Relaxed structures: amorphous Sn66Ga19Zr15 oxide

A learned potential made each cell by melting and quenching, and DFT then relaxed it at 0 K.

A cell of the glass, with its volume free (Ga6O65Sn23Zr5), relaxed in r2SCAN+rVV10:
99
Lattice="10.7408 0 0 0 10.7408 0 0 0 10.7408" pbc="T T T"
Sn 6.973 3.175 0.033
O 8.361 4.88 0.148
O 1.771 1.448 0.281
O 5.951 1.393 0.285
O 6.443 6.563 0.484
O 8.751 0.069 0.652
Sn 4.72 9.077 0.673
Zr 3.63 2.122 0.809
O 10.436 3.084 0.822
Sn 10.63 0.949 0.882
O 5.271 3.692 0.927
O 0.344 9.674 0.928
O 9.397 7.689 0.955
O 1.466 6.568 1.227
O 3.924 0.019 1.407
Zr 4.692 5.538 1.392
O 2.981 4.016 1.504
O 6.44 9.44 1.631
Sn 8.168 6.296 1.698
Sn 7.167 0.587 1.751
O 7.915 2.654 1.801
Sn 0.434 8.062 2.043
O 4.601 7.672 2.146
Ga 9.827 3.366 2.616
O 6.675 5.028 2.701
O 10.299 1.272 2.849
O 9.588 5.335 2.839
O 2.254 8.793 2.893
O 2.786 1.734 3.027
Ga 6.004 8.464 3.248
O 6.027 1.558 3.265
Sn 2.252 4.452 3.255
O 3.899 5.655 3.296
O 7.489 7.388 3.344
Sn 3.193 10.55 3.279
Ga 6.89 3.196 3.388
O 7.868 10.536 3.573
O 0.661 3.426 3.736
Ga 3.053 7.302 3.722
O 10.357 8.103 3.824
O 1.46 6.18 3.861
O 4.934 9.794 4.003
O 8.659 3.051 4.158
Sn 9.415 0.66 4.558
Sn 6.784 5.907 4.6
Sn 10.355 6.338 4.733
O 2.002 0.005 4.898
O 5.338 7.192 4.924
Sn 6.332 0.246 4.98
O 2.978 3.621 4.982
O 6.102 4.038 4.973
Sn 1.745 2.022 5.057
O 8.519 5.649 5.476
O 2.82 7.933 5.456
O 4.776 1.387 5.553
O 10.568 1.956 5.742
O 10.205 10.043 5.678
O 7.94 1.142 5.884
Ga 4.578 3.632 5.889
Sn 9.396 3.668 5.97
O 6.839 9.349 6.032
Zr 1.106 9.182 6.102
O 0.138 4.937 6.175
O 0.018 7.457 6.467
Sn 4.319 7.347 6.702
O 2.446 1.799 7.002
O 4.142 5.304 6.964
O 4.387 9.483 7.144
O 8.12 3.291 7.347
Sn 4.361 1.054 7.465
O 4.933 2.975 7.581
O 6.107 7.172 7.778
O 1.573 10.08 7.825
Sn 8.083 1.409 7.952
Ga 10.601 6.416 7.962
Sn 6.714 9.245 8.02
O 6.235 0.587 8.08
O 2.813 7.42 8.186
O 8.538 10.267 8.421
O 0.138 2.847 8.474
O 9.038 5.545 8.514
Sn 4.234 4.43 8.807
Sn 3.213 9.322 8.794
Zr 1.468 1.429 8.869
O 3.507 0.533 9.213
O 0.837 5.313 9.214
O 6.211 4.519 9.296
Sn 7.26 6.25 9.3
O 0.241 7.873 9.282
O 7.977 8.115 9.318
O 5.248 9.069 9.537
O 10.644 0.356 9.624
O 8.463 2.426 9.707
O 3.192 3.006 9.683
Sn 9.946 4.012 9.762
Zr 9.605 9.261 10.044
Sn 1.919 6.811 10.059
O 3.774 5.838 10.244
O 2.86 8.598 10.635

A cell of the glass, with its volume free (Ga6O63Sn22Zr5), relaxed in r2SCAN+rVV10:
96
Lattice="10.6159 0 0 0 10.6159 0 0 0 10.6159" pbc="T T T"
Zr 3.772 3.303 0.008
O 9.971 4.839 0.046
O 8.838 6.954 0.167
Sn 0.269 3.152 0.288
Sn 7.302 8.105 0.295
O 6.125 1.225 0.431
O 2.406 7.054 0.357
O 8.853 2.523 0.641
O 5.675 3.715 0.717
O 5.954 6.751 0.955
O 6.06 9.439 1.078
O 0.562 1.431 1.288
Zr 4.178 7.769 1.269
O 3.632 9.91 1.262
Sn 1.772 10.517 1.333
Ga 9.309 5.616 1.649
O 0.355 9.09 1.578
Ga 1.159 7.375 1.7
O 8.663 0.038 1.869
O 3.253 2.672 1.878
O 7.846 4.794 2.213
Sn 5.951 5.039 2.159
Sn 6.672 0.361 2.305
O 10.437 3.749 2.378
O 4.056 5.661 2.429
O 8.138 7.987 2.354
Sn 9.451 1.831 2.483
O 10.583 6.449 2.61
O 2.59 8.022 2.65
Ga 9.503 9.22 2.791
O 7.561 2.014 3.222
O 5.027 8.278 3.209
O 2.337 0.196 3.45
O 5.084 0.617 3.539
Sn 3.654 2.037 3.683
O 5.196 3.521 3.874
Sn 6.867 7.799 3.91
O 0.183 1.848 4.037
O 7.139 9.824 4.009
O 6.112 5.933 4.129
Sn 3.407 8.876 4.245
Sn 0.303 3.92 4.384
O 9.994 9.925 4.364
Sn 4.152 5.216 4.514
O 2.393 4.013 4.564
O 8.89 4.184 4.659
Zr 7.262 2.936 5.077
O 3.2 6.862 5.107
Sn 0.936 0.249 5.156
O 0.126 5.786 5.323
O 8.23 7.457 5.283
O 1.78 9 5.347
Ga 5.998 10.472 5.307
O 3.14 1.601 5.601
O 4.524 9.431 5.809
O 8.651 1.837 5.943
O 5.971 1.575 5.992
Sn 8.726 5.659 6.03
Zr 1.434 7.086 6.187
O 0.598 2.988 6.262
O 4.296 4.11 6.476
O 6.998 4.487 6.458
Ga 2.311 3.689 6.606
O 6.788 9.464 6.711
O 10.401 8.205 6.814
O 0.944 0.217 7.246
Sn 4.492 1.899 7.243
O 1.95 5.37 7.335
O 5.3 6.743 7.359
Sn 8.441 8.726 7.418
Sn 9.615 2.516 7.537
O 9.574 4.55 7.629
O 8.239 6.759 7.699
Zr 5.097 8.601 7.828
Sn 5.641 4.912 8.012
O 2.427 7.883 7.98
O 2.779 2.559 8.058
O 4.645 0.146 8.258
O 8.028 2.014 8.592
Sn 0.671 8.897 8.564
Ga 1.759 1.12 8.753
O 5.361 2.937 8.82
O 9.433 9.505 8.939
O 6.896 8.607 9.026
O 0.29 2.236 9.103
O 0.356 6.856 9.144
Sn 9.146 5.792 9.164
Sn 2.256 6.042 9.221
O 7.262 4.809 9.37
O 4.094 5.183 9.427
O 4.439 8.576 9.82
O 1.553 10.166 9.844
Sn 7.171 2.848 10.14
O 3.187 1.368 10.221
Sn 4.709 10.567 10.287
O 1.936 4.21 10.412

A cell of the glass, with its volume free (Ga8O66Sn22Zr5), relaxed in r2SCAN+rVV10:
101
Lattice="10.808 0 0 0 10.808 0 0 0 10.808" pbc="T T T"
O 7.327 9.606 0.043
O 7.093 1.712 0.138
O 3.805 8.064 0.092
Sn 5.685 8.585 0.434
Sn 8.492 0.195 0.768
Sn 10.76 7.809 0.93
O 8.056 4.404 0.976
O 3.731 5.522 1.038
O 1.181 6.232 1.095
O 6.337 6.694 1.09
O 2.193 10.441 1.134
O 9.525 9.357 1.431
Sn 1.108 1.407 1.587
Ga 7.106 2.888 1.61
Sn 2.052 4.469 1.704
O 9.131 6.639 1.732
O 9.962 1.109 1.87
O 2.745 2.496 1.872
O 0.244 3.617 1.991
Ga 5.247 5.496 2.007
O 4.875 9.534 2.042
O 5.539 3.61 2.279
O 7.436 0.668 2.622
Sn 9.399 4.725 2.57
O 8.403 3.002 2.99
O 0.149 8.105 2.977
Zr 3.085 9.826 2.966
O 7.012 8.675 3.094
Sn 8.93 8.473 3.163
O 1.544 0.394 3.394
O 2.704 7.879 3.359
O 4.414 0.767 3.457
Sn 4.023 2.796 3.527
O 3.004 4.547 3.479
Sn 6.049 10.308 3.638
O 5.317 6.109 3.736
Sn 9.153 1.349 3.783
O 7.877 5.266 4.116
O 10.54 5.512 4.066
O 9.329 10.229 4.255
Sn 0.97 7.091 4.51
Ga 4.102 7.214 4.541
O 4.617 9.043 4.733
O 0.022 2.276 4.761
Ga 6.164 5.011 5.038
O 5.353 3.308 5.124
O 8.996 7.786 5.053
Sn 1.533 1.041 5.276
O 3.009 2.34 5.298
O 0.748 8.819 5.511
O 6.165 0.164 5.597
O 8.479 1.9 5.599
Sn 9.046 5.835 5.642
O 2.604 6.657 5.564
Ga 9.775 9.36 5.897
O 2.746 10.412 5.958
O 4.904 6.055 6.27
O 0.031 6.341 6.419
O 0.126 0.269 6.563
Ga 4.431 2.534 6.59
Ga 10.164 2.472 6.561
O 7.212 5.206 6.652
Zr 4.676 9.848 6.721
O 9.489 4.173 6.76
Sn 7.493 0.921 6.972
O 8.485 9.983 7.017
Zr 3.072 5.656 7.275
O 5.887 8.437 7.267
Sn 1.425 9.525 7.321
O 4.494 0.973 7.598
O 3.369 3.69 7.636
O 8.392 7.19 7.734
O 0.877 2.387 7.865
O 6.502 2.569 7.872
Sn 6.164 6.583 7.925
O 10.498 8.687 7.97
O 3.167 8.895 8.107
O 9.099 1.993 8.168
Sn 8.076 3.916 8.216
Sn 10.344 6.661 8.361
O 1.542 6.213 8.538
O 6.809 10.751 8.577
O 4.203 6.239 8.796
Zr 8.268 9.08 8.859
O 1.547 10.797 8.923
Ga 10.709 1.075 9.031
Sn 2.323 2.809 9.257
O 6.762 5.059 9.284
O 9.39 5.077 9.349
Sn 5.549 1.223 9.484
O 6.749 7.664 9.618
O 9.482 10.685 9.809
O 4.017 2.264 10.098
O 9.459 7.535 10.121
Sn 2.797 9.711 10.12
O 4.72 10.308 10.176
Zr 2.671 6.471 10.327
O 2.07 4.391 10.376
O 1.346 8.249 10.35
O 0.852 1.912 10.468
Sn 7.935 6.108 10.685

A cell of the glass, with its volume free (Ga6O65Sn23Zr5), relaxed in r2SCAN+rVV10:
99
Lattice="10.7781 0 0 0 10.7781 0 0 0 10.7781" pbc="T T T"
O 6.101 7.029 0.273
O 4.992 4.378 0.484
Sn 3.211 5.36 0.522
Sn 1.617 8.442 0.508
O 6.865 1.238 0.561
O 9.694 0.605 0.882
O 1.373 1.85 1.042
O 4.49 9.953 0.976
O 1.296 4.951 1.072
Sn 6.135 8.823 1.092
Ga 9.333 9.59 1.103
O 9.708 3.191 1.167
O 3.112 7.313 1.193
Sn 3.178 0.763 1.464
O 7.078 4.255 1.58
O 10.595 8.289 1.627
O 1.779 10.011 1.665
O 4.56 2.212 1.841
O 7.811 9.29 2.074
Sn 10.593 1.786 2.481
O 3.394 5.069 2.584
Zr 5.281 3.887 2.8
Sn 8.599 4.35 2.829
O 5.39 7.961 2.775
O 10.368 5.231 3
Ga 1.439 4.834 3.106
O 8.17 6.326 3.104
Sn 3.46 7.413 3.237
O 2.515 0.964 3.34
O 1.481 6.838 3.312
O 10.246 10.766 3.335
O 1.093 2.989 3.524
Zr 10.188 7.193 3.48
O 9.178 2.635 3.703
Sn 1.397 10.111 3.797
O 5.397 5.679 3.93
O 6.959 3.73 4.049
O 3.164 9.239 4.055
Sn 6.684 7.245 4.194
O 7.065 0.685 4.317
O 4.117 3.282 4.444
O 8.573 8.185 4.55
Zr 8.499 10.265 4.69
O 0.223 8.847 4.901
Zr 2.332 2.22 5.105
O 1.952 4.68 5.084
O 3.694 7.107 5.214
O 6.014 8.884 5.227
Sn 7.715 2.347 5.255
Sn 3.935 5.142 5.268
O 10.144 6.235 5.4
O 1.235 0.453 5.521
O 3.907 0.639 5.63
O 9.214 1.007 5.866
Zr 4.275 9.405 5.985
O 7.146 6.459 6.066
O 6.23 2.388 6.648
O 0.53 3.045 6.576
Sn 0.445 5.031 6.568
Sn 8.894 7.383 6.552
O 8.416 9.496 6.714
Sn 0.603 9.736 6.784
O 3.168 2.784 6.995
O 8.53 3.322 6.963
O 4.832 5.107 7.003
O 2.382 8.873 6.99
Ga 4.64 1.543 7.108
Sn 9.946 1.871 7.544
O 2.095 5.687 7.559
Ga 6.037 6.656 7.59
O 10.489 8.128 7.63
O 4.699 7.91 7.671
O 9.838 5.672 7.926
O 4.806 10.623 7.886
Ga 6.913 3.553 8.006
O 0.228 0.296 8.144
Sn 3.525 4.261 8.309
Sn 2.799 7.483 8.393
O 7.845 7.615 8.378
O 6.65 5.312 8.672
Sn 7.898 9.69 8.677
O 8.338 0.892 8.763
O 5.063 2.944 8.782
O 10.179 2.74 9.41
Sn 9.794 7.079 9.4
O 3.756 6.023 9.477
O 2.891 9.041 9.738
Ga 4.451 10.184 9.688
O 1.032 7.205 9.833
O 7.384 3.357 9.873
O 2.481 3.755 9.926
O 6.307 9.611 9.916
O 9.267 9.007 10.078
O 3.808 1.116 10.296
Sn 8.587 1.885 10.572
Sn 5.398 2.388 10.702
Sn 7.065 5.382 10.652
Sn 0.696 3.394 10.753
O 8.991 5.922 10.773

A cell of the glass, with its volume free (Ga6O65Sn22Zr6), relaxed in r2SCAN+rVV10:
99
Lattice="10.8171 0 0 0 10.8171 0 0 0 10.8171" pbc="T T T"
O 6.567 2.177 0.033
Ga 4.165 7.279 0.102
O 8.646 3.826 0.577
Sn 4.7 2.754 0.725
O 2.812 3.554 0.747
Sn 0.898 1.67 0.9
O 3.385 8.739 0.993
O 7.467 10.683 0.967
Sn 8.293 1.773 1.172
O 5.66 4.523 1.23
O 5.688 7.629 1.226
O 0.888 5.275 1.335
Zr 9.581 5.626 1.304
O 2.508 0.69 1.603
O 9.532 7.581 1.709
Zr 5.792 9.801 1.731
O 10.06 1.23 1.779
O 5.028 1.185 1.972
O 3.639 6.237 2.333
Sn 2.426 4.572 2.464
O 7.776 5.701 2.581
Sn 5.807 6.114 2.597
O 1.317 2.752 2.721
O 7.474 2.353 2.867
O 1.604 9.173 2.986
O 9.796 4.423 3.074
Sn 3.301 8.175 3.126
O 7.155 9.327 3.148
Sn 9.069 8.663 3.241
Sn 3.531 1.115 3.314
O 4.394 9.965 3.327
O 3.753 3.281 3.418
Zr 7.925 3.947 3.849
O 9.968 10.319 3.905
O 1.399 5.22 4.049
O 5.198 7.58 3.978
O 5.983 4.751 4.103
Sn 0.284 3.424 4.265
O 10.571 7.753 4.465
O 2.117 0.575 4.682
O 9.526 2.381 4.845
O 2.509 7.682 4.942
Sn 1.032 9.433 4.852
O 8.082 8.096 5.042
O 4.631 1.546 5.139
Sn 6.233 8.989 5.097
Sn 4.795 3.588 5.221
Sn 9.271 0.496 5.532
O 8.632 5.233 5.477
O 7.255 10.801 5.452
O 6.916 3.119 5.837
O 1.438 3.593 5.893
Zr 2.015 5.979 5.871
Sn 9.458 6.979 5.904
O 3.863 5.209 5.964
Ga 3.348 0.394 6.094
O 4.652 9.895 6.118
O 10.603 10.085 6.394
Ga 6.768 1.378 6.61
O 2.202 9.627 6.644
O 0.33 6.561 6.945
O 5.968 8.025 6.927
Sn 7.916 4.463 7.184
O 8.553 1.29 7.251
O 4.688 3.387 7.25
Ga 1.62 2.729 7.483
O 2.998 6.87 7.544
Sn 4.021 8.551 7.531
O 2.945 1.378 7.601
O 9.846 4.033 7.645
O 6.334 5.545 7.84
O 8.731 6.85 7.791
O 0.335 1.472 7.904
O 5.898 0.92 8.179
Zr 4.233 5.261 8.202
Zr 1.009 10.261 8.283
O 2.276 4.191 8.446
Ga 4.485 2.118 8.554
Ga 10.436 7.004 8.676
Sn 6.965 7.41 8.712
Sn 9.582 2.42 8.758
O 7.626 3.298 8.767
O 0.064 8.719 8.894
O 3.001 9.564 8.949
O 7.622 9.237 9.024
O 4.972 7.394 9.202
O 4.979 3.839 9.664
Sn 7.001 0.121 9.764
O 8.837 1.084 10.012
O 10.601 5.833 10.024
O 3.144 5.949 10.137
O 1.281 0.23 10.245
O 3.809 1.54 10.16
O 0.364 2.992 10.252
Sn 1.505 4.744 10.268
O 7.61 6.176 10.256
Sn 6.932 4.298 10.381
O 5.257 10.133 10.567
Sn 3.197 10.49 10.726

A cell of the glass, with its volume free (Ga6O65Sn23Zr5), relaxed in r2SCAN+rVV10:
99
Lattice="10.7092 0 0 0 10.7092 0 0 0 10.7092" pbc="T T T"
O 2.127 1.312 0.036
O 9.65 8.94 0.039
O 6.196 2.122 0.086
O 5.179 5.134 0.536
O 7.215 10.204 0.514
O 9.35 3.097 0.623
Ga 3.292 4.761 0.616
O 10.266 0.673 0.684
Zr 4.257 1.4 0.674
Sn 8.076 1.392 0.653
O 3.694 8.252 0.844
Sn 5.502 9.094 0.784
O 1.269 7.685 0.918
Zr 9.971 7.219 1.104
Sn 0.769 2.007 1.571
O 2.042 3.569 1.632
O 8.32 6.029 1.613
Ga 6.48 5.804 1.653
O 10.669 5.308 1.901
O 4.888 10.626 2.006
O 7.118 3.83 2.086
O 6.111 7.7 2.134
O 3.032 5.791 2.156
Sn 2.616 7.731 2.477
O 8.014 1.073 2.582
Sn 9.037 4.277 2.612
O 4.61 2.543 2.671
O 9.833 8.197 2.78
O 2.02 1.095 2.874
Ga 1.499 5.003 2.885
O 10.272 2.676 3.073
O 5.918 5.562 3.501
Ga 5.301 0.24 3.741
Zr 6.173 3.544 3.881
O 1.878 9.005 3.851
Sn 3.084 2.412 4.018
O 1.254 6.619 3.958
O 3.889 7.534 4.145
Sn 5.92 7.431 4.186
Zr 8.958 1.282 4.315
O 10.52 0.124 4.43
O 8.107 3.285 4.364
O 1.941 4.026 4.382
Sn 9.848 7.227 4.439
O 6.134 9.463 4.355
O 9.36 5.306 4.454
O 3.787 0.571 4.729
O 6.358 1.431 4.699
Sn 1.733 10.694 4.841
O 7.943 7.813 4.939
O 4.481 3.144 5.368
Sn 2.298 7.611 5.509
O 1.84 1.835 5.65
Ga 0.882 3.419 5.837
O 9.919 2.522 5.898
O 6.429 4.666 5.871
O 0.173 7.848 6.022
Sn 7.11 9.322 6.109
O 8.485 0.062 6.161
Zr 8.471 4.321 6.285
O 5.678 7.695 6.295
O 2.517 9.437 6.446
Sn 5.61 1.65 6.627
O 3.119 6.101 6.62
O 0.394 4.943 6.75
Sn 4.554 4.613 6.775
O 7.481 2.354 6.907
O 8.665 6.131 7.188
O 5.591 10.435 7.191
O 2.72 3.735 7.546
Sn 9.197 1.479 7.578
O 3.388 1.179 7.917
Sn 10.053 7.369 7.855
O 7.539 8.487 7.901
O 5.258 3.065 7.982
O 9.261 3.444 8.113
Sn 1.749 5.362 8.215
Sn 3.631 9.991 8.204
Sn 5.853 7.335 8.284
O 9.869 9.34 8.334
O 5.248 5.5 8.448
O 1.288 7.289 8.371
O 0.401 1.163 8.463
O 4.066 8.135 8.713
Sn 2.142 2.353 8.962
O 8.445 0.705 9.328
O 0.878 3.919 9.507
O 2.034 9.53 9.519
Sn 8.065 9.385 9.611
O 9.917 6.341 9.742
Sn 5.825 3.888 9.768
Sn 9.482 4.394 9.789
O 7.539 4.793 9.816
Sn 0.269 10.32 9.822
O 2.773 5.872 9.915
Ga 2.488 7.74 10.074
O 6.547 7.955 10.108
O 4.595 10.531 10.148
O 3.81 3.196 10.232
